Relaxed crystal structures

MgZnSi2P4 (I-4), relaxed in r2SCAN+rVV10:
{"group": "I-4", "cell": {"a": 5.509, "c": 10.398}, "sites": [["Mg", "2a", 0, 0, 0], ["Zn", "2c", 0, 0.5, 0.25], ["Si", "2b", 0, 0, 0.5], ["Si", "2d", 0, 0.5, 0.75], ["P", "8g", 0.2206, 0.2416, 0.6288]]}

KYZn4P4 (P-3m1), relaxed in r2SCAN+rVV10:
{"group": "P-3m1", "cell": {"a": 3.995, "c": 14.496}, "sites": [["Y", "1a", 0, 0, 0], ["K", "1b", 0, 0, 0.5], ["P", "2d", "1/3", "2/3", 0.1144], ["Zn", "2d", "2/3", "1/3", 0.1768], ["Zn", "2d", "1/3", "2/3", 0.3159], ["P", "2d", "2/3", "1/3", 0.3403]]}

Na2ZnSi2P4 (P-4m2), relaxed in r2SCAN+rVV10:
{"group": "P-4m2", "cell": {"a": 3.729, "c": 12.178}, "sites": [["Zn", "1a", 0, 0, 0], ["P", "2g", 0, 0.5, 0.1139], ["Si", "2f", 0.5, 0.5, 0.2226], ["P", "2g", 0, 0.5, 0.6664], ["Na", "2g", 0, 0.5, 0.4198]]}

Na2Zn2Al7P9 (Imm2), relaxed in r2SCAN+rVV10:
{"group": "Imm2", "cell": {"a": 3.896, "b": 38.335, "c": 5.499}, "sites": [["Al", "2a", 0, 0, 0], ["P", "2b", 0, 0.5, 0.7481], ["Al", "4d", 0, 0.4496, -0.001], ["P", "4d", 0, 0.05, 0.7471], ["Al", "4d", 0, 0.0998, -0.0004], ["P", "4d", 0, 0.3992, 0.749], ["Al", "4d", 0, 0.3487, 0.0039], ["P", "4d", 0, 0.1503, 0.7492], ["Zn", "4d", 0, 0.1867, 0.0857], ["P", "4d", 0, 0.296, 0.7753], ["Na", "4d", 0, 0.2266, 0.6098]]}

K2Zn2Al7P9 (Imm2), relaxed in r2SCAN+rVV10:
{"group": "Imm2", "cell": {"a": 3.911, "b": 40.234, "c": 5.473}, "sites": [["Al", "2a", 0, 0, 0], ["P", "2b", 0, 0.5, 0.7478], ["Al", "4d", 0, 0.4518, -0.0012], ["P", "4d", 0, 0.0475, 0.7464], ["Al", "4d", 0, 0.095, -0.0013], ["P", "4d", 0, 0.4034, 0.7491], ["Al", "4d", 0, 0.3549, 0.0043], ["P", "4d", 0, 0.143, 0.7499], ["Zn", "4d", 0, 0.1759, 0.0991], ["P", "4d", 0, 0.3042, 0.7708], ["K", "4d", 0, 0.2237, 0.6704]]}

Zn2In2Al7P9 (Imm2), relaxed in r2SCAN+rVV10:
{"group": "Imm2", "cell": {"a": 3.858, "b": 40.635, "c": 5.448}, "sites": [["Al", "2a", 0, 0, 0], ["P", "2b", 0, 0.5, 0.7504], ["Al", "4d", 0, 0.4523, -0.0005], ["P", "4d", 0, 0.0475, 0.7498], ["Al", "4d", 0, 0.095, 0.0008], ["P", "4d", 0, 0.4046, 0.7507], ["Al", "4d", 0, 0.3569, 0.0008], ["P", "4d", 0, 0.1426, 0.7511], ["Zn", "4d", 0, 0.1837, 0.0478], ["P", "4d", 0, 0.3062, 0.7834], ["In", "4d", 0, 0.2224, 0.5927]]}

K2Zn2Ga7P9 (Imm2), relaxed in r2SCAN+rVV10:
{"group": "Imm2", "cell": {"a": 3.89, "b": 40.186, "c": 5.465}, "sites": [["Ga", "2a", 0, 0, 0], ["P", "2b", 0, 0.5, 0.7479], ["Ga", "4d", 0, 0.452, -0.0012], ["P", "4d", 0, 0.0473, 0.7466], ["Ga", "4d", 0, 0.0945, -0.0013], ["P", "4d", 0, 0.4039, 0.7487], ["Ga", "4d", 0, 0.3555, 0.0044], ["P", "4d", 0, 0.1427, 0.7515], ["Zn", "4d", 0, 0.1762, 0.0967], ["P", "4d", 0, 0.3041, 0.7694], ["K", "4d", 0, 0.2237, 0.6693]]}

Na2Zn2Al7P9 (Imm2), relaxed in LAK:
{"group": "Imm2", "cell": {"a": 3.925, "b": 38.501, "c": 5.553}, "sites": [["Al", "2a", 0, 0, 0], ["P", "2b", 0, 0.5, 0.7481], ["Al", "4d", 0, 0.4496, -0.0007], ["P", "4d", 0, 0.05, 0.7473], ["Al", "4d", 0, 0.1, -0.0002], ["P", "4d", 0, 0.3991, 0.7488], ["Al", "4d", 0, 0.3486, 0.0043], ["P", "4d", 0, 0.1503, 0.7481], ["Zn", "4d", 0, 0.1878, 0.0812], ["P", "4d", 0, 0.2959, 0.7789], ["Na", "4d", 0, 0.2274, 0.6004]]}

Na2Zn2Al7P9 (P3m1), relaxed in r2SCAN+rVV10:
{"group": "P3m1", "cell": {"a": 3.906, "c": 30.28}, "sites": [["P", "1a", 0, 0, 0], ["Al", "1b", "1/3", "2/3", 0.0273], ["P", "1b", "1/3", "2/3", 0.1059], ["Al", "1c", "2/3", "1/3", 0.1305], ["P", "1c", "2/3", "1/3", 0.2094], ["Al", "1a", 0, 0, 0.234], ["P", "1a", 0, 0, 0.3129], ["Al", "1b", "1/3", "2/3", 0.3375], ["P", "1b", "1/3", "2/3", 0.4164], ["Al", "1c", "2/3", "1/3", 0.4413], ["P", "1c", "2/3", "1/3", 0.5204], ["Al", "1b", "1/3", "2/3", 0.5449], ["P", "1b", "1/3", "2/3", 0.6237], ["Al", "1a", 0, 0, 0.6496], ["P", "1a", 0, 0, 0.729], ["Zn", "1b", "1/3", "2/3", 0.7297], ["Na", "1c", "2/3", "1/3", 0.8016], ["P", "1b", "1/3", "2/3", 0.8634], ["Zn", "1a", 0, 0, 0.8709], ["Na", "1c", "2/3", "1/3", 0.9407]]}

Na2Zn2Al7P9 (R3m), relaxed in r2SCAN+rVV10:
{"group": "R3m", "cell": {"a": 3.905, "c": 90.582}, "sites": [["P", "3a", 0, 0, 0], ["Al", "3a", 0, 0, 0.3425], ["P", "3a", 0, 0, 0.3688], ["Al", "3a", 0, 0, 0.7103], ["P", "3a", 0, 0, 0.7367], ["Al", "3a", 0, 0, 0.0787], ["P", "3a", 0, 0, 0.1053], ["Zn", "3a", 0, 0, 0.7721], ["Na", "3a", 0, 0, 0.4628], ["P", "3a", 0, 0, 0.816], ["Al", "3a", 0, 0, 0.1585], ["P", "3a", 0, 0, 0.1848], ["Al", "3a", 0, 0, 0.5264], ["P", "3a", 0, 0, 0.5527], ["Al", "3a", 0, 0, 0.8943], ["P", "3a", 0, 0, 0.9207], ["Al", "3a", 0, 0, 0.2627], ["P", "3a", 0, 0, 0.2892], ["Zn", "3a", 0, 0, 0.9561], ["Na", "3a", 0, 0, 0.6468]]}
